Relaxed structures from a DFT study of Ge in place of Al at the 180° domain wall on (11-20) in wurtzite AlN

They can include metastable forms and reference structures, such as a clean host or a free molecule. Learned potentials proposed many of the starting structures, and made any amorphous part.

The defect with the wall at one place (Al119GeN120, charge +1), relaxed in r2SCAN+rVV10:
240
Lattice="9.9454 0 0 0 10.7515 0 -0.0003 2.6871 23.3518" pbc="T T T"
N 2.791 2.966 0.815
Al 4.707 2.979 0.824
N 7.765 2.966 0.815
Al 9.68 2.978 0.823
N 0.305 4.742 0.816
Al 2.221 4.73 0.824
N 5.278 4.742 0.816
Al 7.194 4.729 0.824
N 2.792 8.342 0.816
N 7.765 8.342 0.816
Al 4.707 8.354 0.824
Al 9.68 8.354 0.824
N 0.305 10.118 0.815
Al 2.221 10.105 0.824
N 5.278 10.118 0.816
Al 7.193 10.105 0.824
N 2.803 0.274 2.348
Al 4.694 0.272 2.345
N 7.776 0.274 2.348
Al 9.666 0.272 2.345
N 0.317 2.058 2.348
Al 2.208 2.06 2.345
N 5.29 2.058 2.348
Al 7.18 2.059 2.345
N 2.803 5.65 2.349
Al 4.694 5.648 2.345
N 7.776 5.65 2.349
Al 9.667 5.648 2.345
N 0.317 7.434 2.348
Al 2.208 7.436 2.345
N 5.29 7.434 2.348
Al 7.18 7.435 2.345
N 2.799 2.957 3.899
Al 4.696 2.959 3.898
N 7.771 2.957 3.899
Al 9.669 2.959 3.898
Al 2.21 4.749 3.898
Al 7.183 4.749 3.898
N 0.312 4.751 3.9
N 5.285 4.751 3.899
N 2.799 8.332 3.899
Al 4.696 8.335 3.898
N 7.772 8.332 3.899
Al 9.669 8.335 3.898
N 0.312 10.127 3.899
Al 2.21 10.125 3.898
N 5.285 10.127 3.899
Al 7.183 10.124 3.898
N 5.289 2.058 5.45
N 7.776 11.025 5.45
N 0.317 2.058 5.45
Al 2.208 2.06 5.452
Al 7.18 2.059 5.451
N 2.803 5.649 5.451
Al 4.694 5.648 5.452
N 7.776 5.649 5.45
Al 9.666 5.648 5.452
N 0.317 7.433 5.451
Al 2.207 7.436 5.452
N 5.289 7.434 5.45
Al 7.18 7.435 5.451
N 2.803 11.025 5.45
Al 4.694 11.024 5.452
Al 9.666 11.024 5.451
N 2.791 2.966 6.983
Al 4.707 2.978 6.973
N 7.764 2.965 6.983
Al 9.679 2.978 6.972
N 0.304 4.742 6.985
Al 2.22 4.729 6.973
N 5.278 4.742 6.983
Al 7.194 4.729 6.972
N 2.791 8.341 6.983
N 7.764 8.341 6.983
Al 4.707 8.354 6.972
Al 9.679 8.354 6.972
N 0.305 10.118 6.984
Al 2.221 10.105 6.973
N 5.278 10.118 6.983
Al 7.193 10.105 6.972
Al 2.894 2.041 8.612
Al 7.865 2.041 8.612
N 4.809 2.054 8.615
N 9.781 2.055 8.616
Al 0.406 5.666 8.612
N 2.321 5.654 8.617
Al 5.381 5.667 8.612
N 7.297 5.653 8.615
Al 2.894 7.418 8.613
N 4.809 7.43 8.615
Al 7.866 7.418 8.612
N 9.781 7.429 8.616
Al 0.407 11.042 8.613
N 2.322 11.029 8.615
Al 5.38 11.042 8.613
N 7.295 11.029 8.614
Al 0.426 2.958 10.133
N 2.315 2.962 10.148
Al 5.396 2.959 10.134
N 7.287 2.961 10.147
Al 2.913 4.745 10.13
N 4.802 4.747 10.149
Al 7.88 4.745 10.132
Al 0.424 8.34 10.129
N 2.314 8.337 10.149
Al 5.397 8.338 10.132
N 7.288 8.337 10.147
Al 2.91 10.124 10.134
N 4.8 10.123 10.147
Al 7.881 10.124 10.134
N 9.773 10.124 10.149
N 9.773 4.745 10.155
Al 2.912 2.058 11.688
N 4.808 2.064 11.698
Al 7.878 2.06 11.689
N 9.778 2.069 11.7
N 2.321 5.646 11.699
Al 5.397 5.649 11.687
N 7.297 5.644 11.698
Al 0.433 5.661 11.67
Al 2.916 7.44 11.688
N 4.81 7.438 11.696
Al 7.88 7.439 11.689
N 9.78 7.438 11.697
Al 0.421 11.022 11.691
N 2.318 11.021 11.698
Al 5.396 11.022 11.691
N 7.295 11.021 11.697
Al 0.434 2.932 13.245
N 2.322 2.961 13.25
Al 5.398 2.952 13.244
N 7.299 2.96 13.248
Al 2.927 4.736 13.22
Al 7.852 4.749 13.242
Al 0.433 8.346 13.22
N 2.322 8.331 13.249
Al 5.398 8.336 13.24
N 7.299 8.333 13.249
Al 2.913 10.131 13.243
N 4.809 10.124 13.248
Al 7.879 10.129 13.244
N 4.811 4.752 13.252
N 9.784 4.76 13.265
N 9.78 10.121 13.252
Al 2.918 2.058 14.799
N 4.812 2.062 14.799
Al 7.881 2.059 14.799
N 9.782 2.063 14.799
Ge 0.434 5.646 14.799
N 2.313 5.646 14.799
Al 5.402 5.646 14.799
N 7.3 5.646 14.799
N 4.812 7.433 14.799
Al 7.853 7.441 14.799
N 9.784 7.418 14.799
Al 2.928 7.466 14.799
Al 0.427 11.018 14.799
N 2.323 11.022 14.799
Al 5.398 11.02 14.799
N 7.296 11.022 14.799
N 2.323 2.96 16.348
N 7.299 2.96 16.349
N 4.812 4.752 16.346
N 9.784 4.76 16.332
N 2.322 8.331 16.348
N 7.299 8.333 16.348
N 4.809 10.124 16.349
N 9.78 10.121 16.345
Al 0.434 2.932 16.352
Al 5.398 2.952 16.353
Al 2.927 4.736 16.377
Al 7.852 4.749 16.355
Al 0.434 8.346 16.377
Al 5.398 8.336 16.357
Al 2.914 10.131 16.354
Al 7.88 10.129 16.353
N 4.808 2.063 17.899
Al 7.878 2.061 17.91
N 9.778 2.068 17.897
N 2.321 5.646 17.898
Al 5.397 5.648 17.912
N 7.297 5.645 17.899
Al 0.433 5.66 17.929
Al 2.916 7.441 17.911
N 4.81 7.438 17.901
Al 7.88 7.44 17.91
N 9.78 7.437 17.9
Al 0.422 11.021 17.909
N 2.318 11.022 17.899
Al 5.396 11.021 17.908
N 7.295 11.022 17.9
Al 2.912 12.81 17.911
N 9.777 4.749 19.445
Al 0.423 2.956 19.46
N 2.32 2.957 19.452
Al 5.394 2.957 19.459
N 7.292 2.957 19.453
Al 2.911 4.747 19.463
Al 7.878 4.747 19.461
N 4.807 4.751 19.452
Al 0.422 8.338 19.464
N 2.319 8.332 19.452
Al 5.395 8.336 19.461
N 7.293 8.333 19.453
Al 2.908 10.126 19.459
N 4.805 10.127 19.453
Al 7.879 10.126 19.459
N 9.777 10.128 19.451
Al 0.422 5.648 21.016
N 2.312 5.649 21.001
Al 5.395 5.649 21.016
N 7.286 5.649 21.002
Al 2.909 7.435 21.015
N 4.8 7.434 21.003
Al 7.881 7.435 21.016
N 9.772 7.433 21.002
Al 0.422 11.024 21.015
N 2.313 11.025 21.003
Al 5.395 11.024 21.015
N 7.285 11.025 21.003
Al 2.909 12.81 21.016
N 4.799 12.81 21.003
Al 7.881 12.81 21.016
N 9.772 12.81 21.002
Al 0.407 2.977 22.536
N 2.322 2.966 22.535
Al 5.379 2.978 22.536
N 7.295 2.965 22.536
Al 2.893 4.729 22.536
N 4.808 4.742 22.535
Al 7.865 4.729 22.536
N 9.78 4.741 22.534
N 2.322 8.341 22.535
N 7.295 8.341 22.536
Al 0.407 8.354 22.537
Al 5.38 8.354 22.536
Al 2.893 10.105 22.536
N 4.808 10.117 22.536
Al 7.866 10.105 22.536
N 9.781 10.117 22.535

The defect with the wall at one place (Al119GeN120, charge +1), relaxed in r2SCAN+rVV10:
240
Lattice="9.9454 0 0 0 10.7515 0 -0.0003 2.6871 23.3518" pbc="T T T"
N 2.805 2.966 0.82
Al 4.72 2.979 0.818
N 7.778 2.966 0.821
Al 9.693 2.98 0.818
N 0.319 4.744 0.822
Al 2.235 4.729 0.818
N 5.291 4.743 0.82
Al 7.205 4.729 0.818
N 2.803 8.342 0.821
N 7.779 8.342 0.822
Al 4.719 8.355 0.818
Al 9.694 8.355 0.818
N 0.319 10.118 0.821
Al 2.234 10.106 0.818
N 5.291 10.118 0.82
Al 7.206 10.106 0.818
Al 4.703 0.275 2.338
Al 9.676 0.278 2.335
Al 2.219 2.061 2.34
Al 7.19 2.061 2.34
Al 4.704 5.648 2.34
Al 9.675 5.647 2.338
Al 2.22 7.433 2.338
Al 7.187 7.434 2.335
N 2.812 0.274 2.353
N 7.786 0.274 2.354
N 0.328 2.061 2.354
N 5.3 2.06 2.353
N 2.813 5.65 2.353
N 7.785 5.65 2.354
N 0.328 7.433 2.361
N 5.298 7.435 2.354
N 2.806 2.958 3.902
Al 4.704 2.959 3.897
N 7.782 2.958 3.903
Al 9.679 2.959 3.897
Al 2.222 4.749 3.895
Al 7.189 4.747 3.894
N 0.322 4.757 3.906
N 5.293 4.752 3.903
N 2.803 8.333 3.903
Al 4.704 8.337 3.893
N 7.779 8.334 3.905
Al 9.668 8.349 3.876
N 0.32 10.126 3.903
Al 2.221 10.128 3.895
N 5.29 10.127 3.902
Al 7.184 10.129 3.894
Al 2.221 2.066 5.45
Al 7.187 2.068 5.449
Al 4.703 5.64 5.45
Al 2.249 7.438 5.448
Al 7.173 7.425 5.426
Al 4.703 11.024 5.445
Al 9.667 11.034 5.426
N 0.321 2.058 5.458
N 5.291 2.061 5.454
N 2.802 5.649 5.454
N 7.778 5.649 5.456
Al 9.667 5.62 5.451
N 0.317 7.449 5.47
N 5.289 7.441 5.457
N 2.802 11.021 5.455
N 7.778 11.02 5.455
N 2.804 2.959 7.005
Al 4.702 2.956 7.005
N 7.777 2.959 7.005
Al 9.673 2.955 7.005
Al 2.22 4.748 7.005
Al 7.182 4.747 7.005
N 0.318 4.752 7.005
N 5.288 4.75 7.005
N 2.801 8.334 7.005
Al 4.699 8.334 7.005
N 7.787 8.334 7.005
Ge 9.667 8.334 7.005
N 0.316 10.107 7.005
Al 2.248 10.129 7.005
N 5.289 10.122 7.005
Al 7.173 10.155 7.005
N 0.316 7.448 8.539
N 0.32 2.058 8.552
Al 2.221 2.066 8.559
N 5.291 2.061 8.556
Al 7.187 2.068 8.56
N 2.802 5.648 8.556
Al 4.702 5.64 8.559
N 7.778 5.649 8.554
Al 9.666 5.62 8.558
Al 2.248 7.437 8.561
N 5.289 7.441 8.552
Al 7.173 7.424 8.583
N 2.802 11.021 8.555
Al 4.702 11.025 8.564
N 7.778 11.02 8.555
Al 9.666 11.034 8.583
N 2.805 2.959 10.107
Al 4.704 2.957 10.114
N 7.782 2.959 10.106
Al 9.679 2.958 10.115
Al 2.222 4.749 10.116
Al 7.188 4.747 10.117
N 0.322 4.756 10.103
N 5.292 4.751 10.106
N 2.803 8.334 10.106
Al 4.703 8.336 10.118
N 7.779 8.335 10.104
Al 9.667 8.348 10.136
N 0.32 10.126 10.106
Al 2.221 10.129 10.117
N 5.29 10.126 10.107
Al 7.184 10.129 10.117
N 0.322 2.065 11.658
Al 2.221 2.063 11.665
N 5.295 2.063 11.659
Al 7.192 2.063 11.665
N 2.808 5.645 11.659
Al 4.706 5.646 11.665
N 7.78 5.646 11.658
Al 9.676 5.644 11.666
N 0.323 7.437 11.651
Al 2.222 7.435 11.667
N 5.293 7.439 11.658
Al 7.189 7.435 11.669
N 2.807 11.021 11.659
Al 4.705 11.024 11.667
N 7.781 11.021 11.658
Al 9.678 11.026 11.67
N 2.814 2.962 13.209
Al 4.705 2.961 13.221
N 7.787 2.962 13.209
Al 9.677 2.961 13.221
N 0.328 4.747 13.208
Al 2.219 4.747 13.222
N 5.3 4.747 13.209
Al 7.19 4.747 13.222
N 2.813 8.337 13.208
Al 4.704 8.337 13.222
N 7.788 8.337 13.207
Al 9.678 8.337 13.222
N 0.328 10.121 13.208
Al 2.219 10.123 13.222
N 5.3 10.122 13.209
Al 7.19 10.124 13.222
Al 2.234 2.042 14.742
Al 7.206 2.042 14.742
N 0.319 2.054 14.741
N 5.291 2.054 14.741
N 2.805 5.654 14.742
Al 4.72 5.666 14.742
N 7.778 5.654 14.741
Al 9.693 5.666 14.742
N 0.319 7.429 14.739
Al 2.234 7.417 14.742
N 5.291 7.43 14.741
Al 7.206 7.417 14.742
N 2.804 11.029 14.742
Al 4.72 11.042 14.742
N 7.778 11.029 14.741
Al 9.693 11.042 14.742
Al 0.42 2.978 16.381
N 2.335 2.966 16.373
Al 5.392 2.978 16.382
N 7.308 2.966 16.373
Al 2.906 4.729 16.382
N 4.822 4.742 16.373
Al 7.879 4.729 16.381
N 9.794 4.742 16.373
N 2.335 8.341 16.373
N 7.308 8.341 16.373
Al 0.42 8.354 16.381
Al 5.392 8.354 16.381
Al 2.906 10.105 16.382
N 4.821 10.118 16.373
Al 7.879 10.105 16.381
N 9.794 10.117 16.373
Al 2.919 2.059 17.903
Al 7.892 2.059 17.903
Al 0.433 5.648 17.903
N 2.324 5.649 17.906
Al 5.406 5.648 17.903
N 7.297 5.649 17.906
Al 2.919 7.435 17.902
N 4.81 7.434 17.906
Al 7.892 7.435 17.903
N 9.783 7.433 17.905
Al 0.433 11.023 17.903
N 2.324 11.025 17.906
Al 5.406 11.024 17.903
N 7.296 11.025 17.906
N 4.81 12.809 17.906
N 9.783 12.809 17.906
Al 0.43 2.959 19.456
N 2.328 2.956 19.457
Al 5.403 2.959 19.456
N 7.301 2.957 19.457
Al 2.917 4.748 19.456
Al 7.889 4.748 19.456
N 4.814 4.751 19.457
N 9.787 4.751 19.457
Al 0.43 8.334 19.456
N 2.328 8.332 19.457
Al 5.403 8.335 19.456
N 7.301 8.332 19.457
Al 2.917 10.124 19.456
N 4.814 10.127 19.457
Al 7.889 10.124 19.456
N 9.787 10.126 19.457
Al 0.433 5.648 21.009
N 2.324 5.649 21.007
Al 5.406 5.648 21.009
N 7.297 5.65 21.008
Al 2.919 7.435 21.009
N 4.81 7.434 21.008
Al 7.892 7.435 21.009
N 9.783 7.434 21.008
Al 0.433 11.024 21.009
N 2.324 11.025 21.008
Al 5.406 11.024 21.009
N 7.297 11.025 21.008
Al 2.92 12.811 21.009
N 4.81 12.809 21.008
Al 7.892 12.811 21.009
N 9.783 12.809 21.008
Al 0.42 2.978 22.53
N 2.335 2.965 22.54
Al 5.393 2.978 22.53
N 7.308 2.965 22.541
Al 2.906 4.729 22.53
N 4.822 4.742 22.54
Al 7.879 4.729 22.53
N 9.795 4.742 22.541
N 2.335 8.341 22.54
N 7.308 8.341 22.541
Al 0.42 8.353 22.53
Al 5.392 8.354 22.53
Al 2.906 10.104 22.53
N 4.821 10.118 22.541
Al 7.879 10.105 22.53
N 9.795 10.117 22.542

The defect with the wall at one place (Al119GeN120, charge +1), relaxed in r2SCAN+rVV10:
240
Lattice="9.9454 0 0 0 10.7515 0 -0.0003 2.6871 23.3518" pbc="T T T"
N 2.794 2.965 0.817
Al 4.71 2.978 0.82
N 7.767 2.965 0.816
Al 9.682 2.977 0.82
N 0.308 4.741 0.816
Al 2.223 4.729 0.82
N 5.281 4.741 0.816
Al 7.196 4.729 0.82
N 2.794 8.341 0.816
N 7.767 8.341 0.816
Al 4.71 8.353 0.82
Al 9.682 8.353 0.82
N 0.308 10.117 0.817
Al 2.223 10.105 0.82
N 5.281 10.117 0.816
Al 7.196 10.105 0.82
N 2.805 0.273 2.349
Al 4.696 0.272 2.341
N 7.778 0.273 2.349
Al 9.669 0.271 2.342
N 0.319 2.057 2.349
Al 2.21 2.059 2.342
N 5.292 2.057 2.349
Al 7.182 2.059 2.341
N 2.805 5.649 2.349
Al 4.696 5.647 2.341
N 7.778 5.649 2.349
Al 9.669 5.647 2.341
N 0.319 7.433 2.349
Al 2.21 7.435 2.341
N 5.292 7.433 2.349
Al 7.182 7.434 2.341
N 2.8 2.956 3.901
Al 4.698 2.958 3.894
N 7.774 2.956 3.9
Al 9.671 2.958 3.894
Al 2.212 4.748 3.895
Al 7.184 4.748 3.894
N 0.315 4.75 3.9
N 5.287 4.75 3.9
N 2.801 8.332 3.901
Al 4.698 8.334 3.894
N 7.773 8.332 3.899
Al 9.671 8.334 3.894
N 0.314 10.126 3.902
Al 2.212 10.123 3.894
N 5.287 10.126 3.901
Al 7.184 10.123 3.894
Al 2.209 2.06 5.449
Al 7.181 2.059 5.447
Al 4.695 5.647 5.448
N 7.777 5.649 5.45
Al 9.668 5.647 5.447
Al 2.21 7.434 5.448
Al 7.181 7.433 5.446
Al 4.695 11.023 5.448
Al 9.666 11.024 5.447
N 0.318 2.057 5.453
N 5.29 2.057 5.45
N 2.804 5.649 5.452
N 0.319 7.433 5.451
N 5.291 7.433 5.45
N 2.804 11.024 5.453
N 7.777 11.024 5.451
N 2.793 2.965 6.985
Al 4.71 2.98 6.968
N 7.764 2.964 6.983
Al 9.677 2.981 6.966
N 0.304 4.743 6.985
Al 2.221 4.73 6.971
N 5.279 4.742 6.983
Al 7.194 4.73 6.97
N 2.793 8.34 6.985
N 7.765 8.339 6.982
Al 4.71 8.352 6.97
Al 9.678 8.351 6.968
N 0.304 10.116 6.989
Al 2.224 10.101 6.968
N 5.279 10.118 6.985
Al 7.194 10.102 6.966
Al 2.903 2.043 8.61
Al 7.864 2.044 8.61
N 4.815 2.053 8.613
N 9.78 2.055 8.616
Al 0.406 5.667 8.612
N 2.32 5.653 8.616
Al 5.383 5.665 8.613
N 7.299 5.652 8.614
Al 2.898 7.413 8.61
N 4.812 7.43 8.615
Al 7.863 7.416 8.61
N 9.781 7.437 8.618
N 2.321 11.03 8.618
Al 5.386 11.043 8.609
N 7.305 11.026 8.614
Al 0.415 11.056 8.593
Al 0.434 2.973 10.113
N 2.316 2.958 10.147
Al 5.398 2.962 10.133
N 7.291 2.959 10.147
N 4.803 4.745 10.146
Al 2.914 4.752 10.136
Al 7.88 4.75 10.137
Al 0.434 8.31 10.139
N 2.316 8.339 10.147
Al 5.398 8.33 10.137
N 7.292 8.338 10.146
Al 2.927 10.109 10.112
N 4.805 10.124 10.149
Al 7.854 10.121 10.136
N 9.773 4.742 10.15
N 9.778 10.132 10.165
N 9.783 2.043 11.695
Al 2.926 2.089 11.697
N 4.81 2.058 11.694
Al 7.851 2.064 11.696
Al 0.426 5.643 11.696
N 2.321 5.645 11.695
Al 5.397 5.644 11.696
N 7.295 5.645 11.694
Al 2.917 7.433 11.697
N 4.811 7.438 11.695
Al 7.879 7.434 11.696
N 9.781 7.439 11.695
Ge 0.433 11.023 11.697
N 2.311 11.02 11.695
Al 5.4 11.021 11.696
N 7.298 11.02 11.694
N 2.321 2.955 13.245
N 7.298 2.956 13.245
N 4.809 4.748 13.246
N 9.779 4.745 13.242
Al 7.879 4.753 13.249
Al 0.433 8.307 13.248
N 2.321 8.336 13.244
Al 5.397 8.327 13.249
N 7.298 8.335 13.246
N 4.811 10.127 13.242
N 9.783 10.136 13.229
Al 0.432 2.97 13.272
Al 5.397 2.96 13.254
Al 2.913 4.755 13.25
Al 2.926 10.112 13.273
Al 7.851 10.124 13.251
Al 2.916 2.064 14.807
N 4.81 2.061 14.797
Al 7.88 2.064 14.806
N 9.78 2.061 14.796
Al 0.421 5.646 14.804
N 2.318 5.646 14.796
Al 5.396 5.644 14.804
N 7.294 5.646 14.796
Al 2.912 7.434 14.807
N 4.808 7.438 14.796
Al 7.878 7.436 14.806
N 9.778 7.444 14.793
Al 0.433 11.036 14.826
N 2.321 11.021 14.794
Al 5.397 11.024 14.808
N 7.297 11.021 14.796
N 2.319 2.957 16.347
N 7.293 2.957 16.348
N 4.806 4.75 16.348
N 9.778 4.751 16.347
N 2.32 8.333 16.347
N 7.292 8.333 16.349
N 4.807 10.125 16.347
N 9.778 10.123 16.341
Al 0.422 2.962 16.361
Al 5.395 2.959 16.358
Al 2.908 4.75 16.356
Al 7.879 4.75 16.357
Al 0.424 8.331 16.358
Al 5.394 8.332 16.357
Al 2.911 10.123 16.361
Al 7.878 10.123 16.358
Al 2.907 2.062 17.909
N 4.805 2.061 17.9
Al 7.879 2.062 17.909
N 9.777 2.06 17.899
Al 0.42 5.645 17.908
N 2.317 5.645 17.9
Al 5.393 5.645 17.908
N 7.291 5.645 17.901
Al 2.907 7.436 17.909
N 4.804 7.437 17.9
Al 7.878 7.436 17.909
N 9.777 7.437 17.899
Al 0.42 11.021 17.909
N 2.317 11.021 17.899
Al 5.393 11.021 17.909
N 7.292 11.021 17.9
Al 0.42 2.958 19.457
N 2.317 2.956 19.453
Al 5.392 2.958 19.457
N 7.29 2.956 19.453
Al 2.906 4.748 19.457
N 4.804 4.749 19.453
Al 7.878 4.748 19.457
N 9.776 4.749 19.453
Al 0.42 8.333 19.457
N 2.317 8.332 19.453
Al 5.392 8.333 19.457
N 7.29 8.332 19.454
Al 2.906 10.124 19.457
N 4.804 10.125 19.453
Al 7.878 10.123 19.457
N 9.776 10.125 19.451
Al 0.422 5.647 21.012
N 2.313 5.648 21.004
Al 5.395 5.647 21.012
N 7.285 5.648 21.004
Al 2.909 7.434 21.012
N 4.799 7.433 21.004
Al 7.881 7.434 21.012
N 9.772 7.433 21.003
Al 0.422 11.023 21.012
N 2.313 11.024 21.003
Al 5.395 11.023 21.012
N 7.285 11.024 21.003
Al 2.909 12.81 21.012
N 4.799 12.809 21.004
Al 7.881 12.81 21.012
N 9.772 12.808 21.003
Al 0.408 2.977 22.533
N 2.323 2.965 22.536
Al 5.381 2.977 22.533
N 7.296 2.965 22.536
Al 2.895 4.728 22.532
N 4.81 4.74 22.536
Al 7.867 4.728 22.532
N 9.783 4.74 22.536
N 2.324 8.34 22.536
N 7.296 8.34 22.536
Al 0.408 8.352 22.532
Al 5.381 8.353 22.532
Al 2.895 10.104 22.532
N 4.81 10.116 22.536
Al 7.867 10.104 22.532
N 9.783 10.116 22.535

The defect with the wall at one place (Al119GeN120, charge +1), relaxed in r2SCAN+rVV10:
240
Lattice="9.9454 0 0 0 10.7515 0 -0.0003 2.6871 23.3518" pbc="T T T"
N 2.795 2.966 0.816
Al 4.711 2.978 0.82
N 7.769 2.965 0.816
Al 9.684 2.977 0.82
N 0.309 4.741 0.816
Al 2.224 4.729 0.82
N 5.282 4.741 0.816
Al 7.197 4.729 0.82
N 2.795 8.341 0.816
N 7.768 8.341 0.816
Al 4.711 8.353 0.82
Al 9.683 8.353 0.82
N 0.309 10.117 0.817
Al 2.224 10.105 0.82
N 5.282 10.117 0.816
Al 7.197 10.105 0.821
N 2.807 0.273 2.349
Al 4.697 0.272 2.341
N 7.78 0.273 2.349
Al 9.67 0.272 2.341
N 0.321 2.057 2.349
Al 2.211 2.059 2.341
N 5.293 2.057 2.349
Al 7.184 2.059 2.341
N 2.807 5.649 2.349
Al 4.697 5.648 2.341
N 7.78 5.649 2.349
Al 9.67 5.647 2.341
N 0.321 7.433 2.349
Al 2.211 7.434 2.341
N 5.293 7.433 2.349
Al 7.184 7.434 2.34
N 2.803 2.957 3.899
Al 4.701 2.958 3.896
N 7.776 2.957 3.899
Al 9.674 2.958 3.896
N 0.317 4.749 3.9
Al 2.215 4.749 3.897
N 5.289 4.75 3.899
Al 7.187 4.749 3.896
N 2.803 8.333 3.899
Al 4.701 8.333 3.896
N 7.776 8.333 3.899
Al 9.673 8.333 3.896
N 0.317 10.125 3.901
Al 2.215 10.124 3.896
N 5.289 10.125 3.899
Al 7.187 10.124 3.896
Al 2.215 2.061 5.443
Al 7.186 2.061 5.442
Al 4.7 5.645 5.443
Al 9.673 5.646 5.443
Al 2.215 7.436 5.443
Al 7.186 7.435 5.442
Al 4.7 11.022 5.443
Al 9.673 11.022 5.442
N 0.317 2.061 5.454
N 5.289 2.062 5.453
N 2.803 5.645 5.453
N 7.776 5.644 5.453
N 0.317 7.438 5.454
N 5.288 7.438 5.453
N 2.802 11.02 5.454
N 7.776 11.02 5.454
N 2.807 2.961 7.003
Al 4.698 2.961 6.998
N 7.78 2.96 7.003
Al 9.669 2.964 6.996
N 0.32 4.747 7.005
Al 2.212 4.748 7
N 5.292 4.746 7.003
Al 7.182 4.747 7
N 2.805 8.337 7.004
Al 4.697 8.334 7
N 7.778 8.336 7.001
Al 9.667 8.334 6.997
N 0.319 10.12 7.009
Al 2.211 10.121 6.998
N 5.293 10.122 7.004
Al 7.181 10.119 6.996
Al 2.23 2.042 8.519
Al 7.195 2.043 8.52
N 0.31 2.055 8.535
N 5.282 2.053 8.534
N 2.792 5.654 8.536
Al 4.71 5.665 8.523
N 7.766 5.652 8.535
Al 9.678 5.665 8.523
N 0.303 7.434 8.538
Al 2.223 7.416 8.52
N 5.279 7.43 8.536
Al 7.194 7.414 8.519
N 2.793 11.027 8.537
Al 4.712 11.044 8.518
N 7.772 11.025 8.537
Al 9.676 11.056 8.505
Al 0.417 2.991 10.146
Al 2.915 10.088 10.146
N 2.322 2.964 10.167
Al 5.383 2.979 10.162
N 7.302 2.963 10.165
Al 2.899 4.734 10.166
N 4.812 4.74 10.165
Al 7.863 4.733 10.167
N 9.78 4.739 10.171
Al 0.413 8.33 10.171
N 2.319 8.343 10.169
Al 5.385 8.347 10.167
N 7.305 8.342 10.162
N 4.815 10.118 10.168
Al 7.834 10.107 10.161
N 9.784 10.128 10.186
N 9.776 2.039 11.696
Al 2.926 2.087 11.692
N 4.804 2.054 11.696
Al 7.852 2.063 11.693
Al 0.426 5.645 11.692
N 2.314 5.649 11.697
Al 5.396 5.645 11.691
N 7.287 5.65 11.697
Al 2.916 7.431 11.691
N 4.803 7.434 11.696
Al 7.879 7.433 11.691
N 9.773 7.435 11.699
Ge 0.432 11.024 11.694
N 2.306 11.025 11.695
Al 5.4 11.023 11.692
N 7.291 11.025 11.696
N 2.319 2.954 13.244
N 7.296 2.956 13.244
N 4.806 4.748 13.245
N 9.777 4.746 13.242
N 2.32 8.335 13.244
N 7.295 8.335 13.245
N 4.809 10.128 13.242
N 9.781 10.137 13.229
Al 0.431 2.971 13.275
Al 5.395 2.961 13.255
Al 2.911 4.754 13.252
Al 7.877 4.753 13.251
Al 0.431 8.308 13.25
Al 5.395 8.328 13.251
Al 2.925 10.111 13.275
Al 7.849 10.124 13.252
Al 2.914 2.065 14.807
N 4.808 2.061 14.797
Al 7.878 2.064 14.806
N 9.778 2.061 14.796
Al 0.419 5.646 14.804
N 2.316 5.646 14.796
Al 5.394 5.644 14.803
N 7.292 5.646 14.797
Al 2.91 7.434 14.807
N 4.806 7.438 14.796
Al 7.876 7.436 14.805
N 9.776 7.443 14.794
Al 0.431 11.035 14.826
N 2.32 11.022 14.794
Al 5.395 11.023 14.807
N 7.296 11.021 14.796
N 2.318 2.957 16.347
N 7.292 2.957 16.348
N 4.804 4.75 16.348
N 9.776 4.751 16.347
N 2.318 8.333 16.348
N 7.291 8.333 16.349
N 4.806 10.125 16.347
N 9.776 10.123 16.341
Al 0.421 2.962 16.361
Al 5.394 2.959 16.358
Al 2.907 4.75 16.356
Al 7.878 4.75 16.357
Al 0.422 8.331 16.358
Al 5.393 8.332 16.357
Al 2.91 10.123 16.361
Al 7.877 10.123 16.358
Al 2.906 2.062 17.909
N 4.804 2.061 17.901
Al 7.878 2.062 17.909
N 9.776 2.06 17.899
Al 0.419 5.645 17.909
N 2.317 5.645 17.9
Al 5.392 5.645 17.908
N 7.29 5.645 17.901
Al 2.906 7.436 17.909
N 4.803 7.437 17.9
Al 7.877 7.436 17.909
N 9.776 7.437 17.899
Al 0.419 11.021 17.909
N 2.316 11.021 17.899
Al 5.393 11.021 17.909
N 7.291 11.021 17.9
Al 0.419 2.958 19.458
N 2.317 2.956 19.453
Al 5.392 2.958 19.457
N 7.29 2.956 19.454
Al 2.906 4.748 19.457
N 4.803 4.749 19.454
Al 7.878 4.748 19.457
N 9.776 4.749 19.453
Al 0.419 8.333 19.457
N 2.317 8.332 19.453
Al 5.392 8.333 19.457
N 7.29 8.332 19.454
Al 2.906 10.124 19.457
N 4.803 10.125 19.453
Al 7.878 10.124 19.457
N 9.776 10.125 19.452
Al 0.422 5.647 21.012
N 2.313 5.648 21.004
Al 5.395 5.647 21.012
N 7.286 5.648 21.004
Al 2.909 7.434 21.012
N 4.799 7.433 21.004
Al 7.881 7.434 21.012
N 9.772 7.433 21.003
Al 0.422 11.023 21.012
N 2.313 11.024 21.003
Al 5.395 11.023 21.012
N 7.286 11.024 21.004
Al 2.909 12.81 21.012
N 4.799 12.809 21.004
Al 7.881 12.81 21.012
N 9.772 12.808 21.004
Al 0.409 2.977 22.533
N 2.324 2.965 22.536
Al 5.382 2.977 22.533
N 7.297 2.965 22.537
Al 2.895 4.728 22.532
N 4.811 4.74 22.536
Al 7.868 4.728 22.533
N 9.783 4.74 22.536
N 2.324 8.341 22.536
N 7.297 8.341 22.536
Al 0.409 8.352 22.533
Al 5.382 8.352 22.532
Al 2.895 10.104 22.532
N 4.81 10.116 22.536
Al 7.868 10.104 22.532
N 9.783 10.116 22.536
